Relaxed structures: I4/mmm Mn3Ga(001) on P63/mmc MoS2(0001)

3 cells of Mn3Ga(001) on 5 of MoS2(0001), with [110] along [1-100]; the film is strained by +2.3% and −1.6% in the plane and −0.4% along its normal. The learned potential PET-MAD placed the film on the substrate, for up to three pairs of terminations. DFT then relaxed up to 6 Å on each side of the interface, with the rest of the substrate held and the rest of the film rigid, and the same atoms of each slab alone.

The interface (12 Ga, 36 Mn, 20 Mo and 40 S atoms), relaxed in r2SCAN+rVV10:
108
Lattice="0 5.4989 0 -7.9369 -2.7494 0 0 0 50.4" pbc="T T F"
S -6.351 -1.832 7.101
S -4.763 0.918 7.101
S -1.589 0.918 7.101
S -3.176 3.667 7.101
S -0.001 3.667 7.101
Mo -4.764 -0.916 8.657
Mo -6.352 1.833 8.657
Mo -3.177 1.833 8.657
Mo -0.002 1.833 8.657
Mo -1.59 4.583 8.657
S -6.352 -1.831 10.213
S -4.764 0.918 10.213
S -1.589 0.918 10.213
S -3.177 3.668 10.213
S -0.002 3.668 10.213
S -4.762 -0.916 13.262
S -6.349 1.833 13.262
S -3.175 1.833 13.262
S 0 1.833 13.262
S -1.587 4.582 13.262
Mo -6.349 -1.833 14.818
Mo -4.762 0.916 14.818
Mo -1.587 0.916 14.818
Mo -3.175 3.666 14.818
Mo 0 3.666 14.818
S -4.762 -0.916 16.374
S -6.349 1.833 16.374
S -3.175 1.833 16.374
S 0 1.833 16.374
S -1.587 4.582 16.374
S -6.349 -1.833 19.463
S -4.762 0.916 19.463
S -1.587 0.916 19.463
S -3.175 3.666 19.463
S 0 3.666 19.463
Mo -4.762 -0.916 21.019
Mo -6.349 1.833 21.019
Mo -3.175 1.833 21.019
Mo 0 1.833 21.019
Mo -1.587 4.582 21.019
S -6.349 -1.833 22.575
S -4.762 0.916 22.575
S -1.587 0.916 22.575
S -3.175 3.666 22.575
S 0 3.666 22.575
S -4.77 -1.057 25.573
S -6.375 1.72 25.553
S -3.163 1.719 25.551
S -0.004 1.708 25.579
S -1.596 4.459 25.576
Mo -6.362 -1.962 27.121
Mo -4.769 0.802 27.073
Mo -1.588 0.788 27.12
Mo -3.176 3.538 27.118
Mo -0.016 3.537 27.12
S -6.333 1.671 28.676
S -3.206 1.675 28.677
S -4.766 -1.003 28.809
S -0.015 1.688 28.783
S -1.592 4.439 28.776
Mn -6.146 -2.078 30.538
Mn -3.404 3.416 30.549
Mn -0.856 0.674 30.722
Mn -0.752 3.42 30.715
Mn -6.077 0.686 30.812
Mn -3.467 0.681 30.809
Ga -4.773 -0.754 32.54
Mn -7.412 -0.735 32.53
Mn -2.135 -0.733 32.529
Mn -4.775 2.067 32.533
Ga -7.428 2.048 32.556
Ga -2.121 2.05 32.556
Mn -6.096 -2.1 34.341
Mn -6.096 0.648 34.325
Mn -3.451 0.648 34.323
Mn -0.808 0.642 34.331
Mn -3.45 3.4 34.344
Mn -0.804 3.391 34.329
Ga -7.419 -0.73 36.122
Mn -4.773 -0.73 36.122
Ga -2.127 -0.73 36.122
Mn -7.419 2.02 36.122
Ga -4.773 2.02 36.122
Mn -2.127 2.02 36.122
Mn -6.096 -2.104 37.935
Mn -6.096 0.645 37.935
Mn -3.45 0.645 37.935
Mn -0.805 0.645 37.935
Mn -3.45 3.394 37.935
Mn -0.805 3.394 37.935
Mn -7.419 -0.73 39.748
Ga -4.773 -0.73 39.748
Mn -2.127 -0.73 39.748
Ga -7.419 2.02 39.748
Mn -4.773 2.02 39.748
Ga -2.127 2.02 39.748
Mn -6.096 -2.104 41.561
Mn -6.096 0.645 41.561
Mn -3.45 0.645 41.561
Mn -0.805 0.645 41.561
Mn -3.45 3.394 41.561
Mn -0.805 3.394 41.561
Ga -7.419 -0.73 43.375
Mn -4.773 -0.73 43.375
Ga -2.127 -0.73 43.375
Mn -7.419 2.02 43.375
Ga -4.773 2.02 43.375
Mn -2.127 2.02 43.375

The strained slab of I4/mmm Mn3Ga(001) alone (12 Ga and 36 Mn atoms), relaxed in r2SCAN+rVV10:
48
Lattice="0 5.4989 0 -7.9369 -2.7494 0 0 0 25.92" pbc="T T F"
Mn -6.097 0.53 6.582
Mn -3.452 0.53 6.578
Mn -0.806 0.53 6.582
Mn -6.097 3.28 6.577
Mn -3.452 3.28 6.582
Mn -0.806 3.28 6.578
Mn -7.42 -0.845 8.42
Mn -4.774 1.905 8.42
Mn -2.129 4.654 8.42
Ga -4.774 -0.845 8.512
Ga -7.42 1.905 8.512
Ga -2.129 1.905 8.512
Mn -6.097 0.53 10.258
Mn -3.452 0.53 10.255
Mn -0.806 0.53 10.258
Mn -6.097 3.28 10.255
Mn -3.452 3.28 10.258
Mn -0.806 3.28 10.255
Ga -7.42 -0.845 12.053
Mn -4.774 -0.845 12.053
Mn -7.42 1.905 12.053
Ga -4.774 1.905 12.053
Mn -2.129 1.905 12.053
Ga -2.129 4.654 12.053
Mn -6.097 0.53 13.867
Mn -3.452 0.53 13.867
Mn -0.806 0.53 13.867
Mn -6.097 3.28 13.867
Mn -3.452 3.28 13.867
Mn -0.806 3.28 13.867
Mn -7.42 -0.845 15.68
Ga -4.774 -0.845 15.68
Ga -7.42 1.905 15.68
Mn -4.774 1.905 15.68
Ga -2.129 1.905 15.68
Mn -2.129 4.654 15.68
Mn -6.097 0.53 17.493
Mn -3.452 0.53 17.493
Mn -0.806 0.53 17.493
Mn -6.097 3.28 17.493
Mn -3.452 3.28 17.493
Mn -0.806 3.28 17.493
Ga -7.42 -0.845 19.306
Mn -4.774 -0.845 19.306
Mn -7.42 1.905 19.306
Ga -4.774 1.905 19.306
Mn -2.129 1.905 19.306
Ga -2.129 4.654 19.306

The interface (12 Ga, 36 Mn, 20 Mo and 40 S atoms), relaxed in r2SCAN+rVV10:
108
Lattice="0 5.4989 0 -7.9369 -2.7494 0 0 0 50.4" pbc="T T F"
S -6.351 -1.832 6.852
S -4.763 0.918 6.852
S -1.589 0.918 6.852
S -3.176 3.667 6.852
S -0.001 3.667 6.852
Mo -4.764 -0.916 8.407
Mo -6.352 1.833 8.407
Mo -3.177 1.833 8.407
Mo -0.002 1.833 8.407
Mo -1.59 4.583 8.407
S -6.352 -1.831 9.963
S -4.764 0.918 9.963
S -1.589 0.918 9.963
S -3.177 3.668 9.963
S -0.002 3.668 9.963
S -4.762 -0.916 13.013
S -6.349 1.833 13.013
S -3.175 1.833 13.013
S 0 1.833 13.013
S -1.587 4.582 13.013
Mo -6.349 -1.833 14.568
Mo -4.762 0.916 14.568
Mo -1.587 0.916 14.568
Mo -3.175 3.666 14.568
Mo 0 3.666 14.568
S -4.762 -0.916 16.124
S -6.349 1.833 16.124
S -3.175 1.833 16.124
S 0 1.833 16.124
S -1.587 4.582 16.124
S -6.349 -1.833 19.214
S -4.762 0.916 19.214
S -1.587 0.916 19.214
S -3.175 3.666 19.214
S 0 3.666 19.214
Mo -4.762 -0.916 20.77
Mo -6.349 1.833 20.77
Mo -3.175 1.833 20.77
Mo 0 1.833 20.77
Mo -1.587 4.582 20.77
S -6.349 -1.833 22.325
S -4.762 0.916 22.325
S -1.587 0.916 22.325
S -3.175 3.666 22.325
S 0 3.666 22.325
S -7.924 -0.921 25.259
S -4.76 -0.895 25.322
S -6.331 1.834 25.304
S -3.188 1.834 25.306
S -1.596 4.579 25.261
Mo -6.36 -1.825 26.846
Mo -1.571 0.914 26.813
Mo -3.161 3.673 26.848
Mo -0.01 3.66 26.811
Mo -4.76 0.93 26.889
S -7.935 -0.908 28.38
S -6.399 1.847 28.44
S -3.122 1.848 28.441
S -1.583 4.591 28.381
S -4.761 -0.913 28.452
Mn -7.373 1.884 30.811
Mn -2.235 1.882 30.816
Mn -4.795 -0.881 30.852
Ga -7.436 -0.864 31.016
Ga -2.168 4.631 31.019
Ga -4.8 1.888 31.117
Mn -6.124 0.492 32.731
Mn -3.478 0.491 32.739
Mn -0.835 0.51 32.666
Mn -6.131 3.276 32.738
Mn -3.473 3.274 32.74
Mn -0.829 3.259 32.669
Mn -7.455 -0.863 34.5
Ga -4.802 -0.866 34.509
Ga -7.458 1.885 34.479
Mn -4.802 1.884 34.498
Ga -2.143 1.884 34.481
Mn -2.147 4.634 34.5
Mn -6.124 0.51 36.31
Mn -3.478 0.51 36.31
Mn -0.833 0.51 36.31
Mn -6.124 3.26 36.31
Mn -3.478 3.26 36.31
Mn -0.833 3.26 36.31
Ga -7.447 -0.865 38.123
Mn -4.801 -0.865 38.123
Mn -7.447 1.885 38.123
Ga -4.801 1.885 38.123
Mn -2.156 1.885 38.123
Ga -2.156 4.634 38.123
Mn -6.124 0.51 39.937
Mn -3.478 0.51 39.937
Mn -0.833 0.51 39.937
Mn -6.124 3.26 39.937
Mn -3.478 3.26 39.937
Mn -0.833 3.26 39.937
Mn -7.447 -0.865 41.75
Ga -4.801 -0.865 41.75
Ga -7.447 1.885 41.75
Mn -4.801 1.885 41.75
Ga -2.156 1.885 41.75
Mn -2.156 4.634 41.75
Mn -6.124 0.51 43.563
Mn -3.478 0.51 43.563
Mn -0.833 0.51 43.563
Mn -6.124 3.26 43.563
Mn -3.478 3.26 43.563
Mn -0.833 3.26 43.563

The strained slab of I4/mmm Mn3Ga(001) alone (12 Ga and 36 Mn atoms), relaxed in r2SCAN+rVV10:
48
Lattice="0 5.4989 0 -7.9369 -2.7494 0 0 0 25.92" pbc="T T F"
Mn -4.803 -0.865 6.593
Mn -7.448 1.884 6.593
Mn -2.157 1.885 6.593
Ga -7.448 -0.865 6.687
Ga -4.803 1.885 6.687
Ga -2.157 4.634 6.687
Mn -6.126 0.51 8.432
Mn -3.48 0.51 8.434
Mn -0.834 0.51 8.432
Mn -6.126 3.259 8.434
Mn -3.48 3.259 8.432
Mn -0.834 3.259 8.434
Mn -7.448 -0.865 10.248
Ga -4.803 -0.865 10.226
Ga -7.448 1.885 10.226
Mn -4.803 1.884 10.248
Ga -2.157 1.885 10.226
Mn -2.157 4.634 10.248
Mn -6.126 0.51 12.053
Mn -3.48 0.51 12.053
Mn -0.834 0.51 12.053
Mn -6.126 3.259 12.053
Mn -3.48 3.259 12.053
Mn -0.834 3.259 12.053
Ga -7.448 -0.865 13.867
Mn -4.803 -0.865 13.867
Mn -7.448 1.884 13.867
Ga -4.803 1.884 13.867
Mn -2.157 1.884 13.867
Ga -2.157 4.634 13.867
Mn -6.126 0.51 15.68
Mn -3.48 0.51 15.68
Mn -0.834 0.51 15.68
Mn -6.126 3.259 15.68
Mn -3.48 3.259 15.68
Mn -0.834 3.259 15.68
Mn -7.448 -0.865 17.493
Ga -4.803 -0.865 17.493
Ga -7.448 1.884 17.493
Mn -4.803 1.884 17.493
Ga -2.157 1.884 17.493
Mn -2.157 4.634 17.493
Mn -6.126 0.51 19.306
Mn -3.48 0.51 19.306
Mn -0.834 0.51 19.306
Mn -6.126 3.259 19.306
Mn -3.48 3.259 19.306
Mn -0.834 3.259 19.306
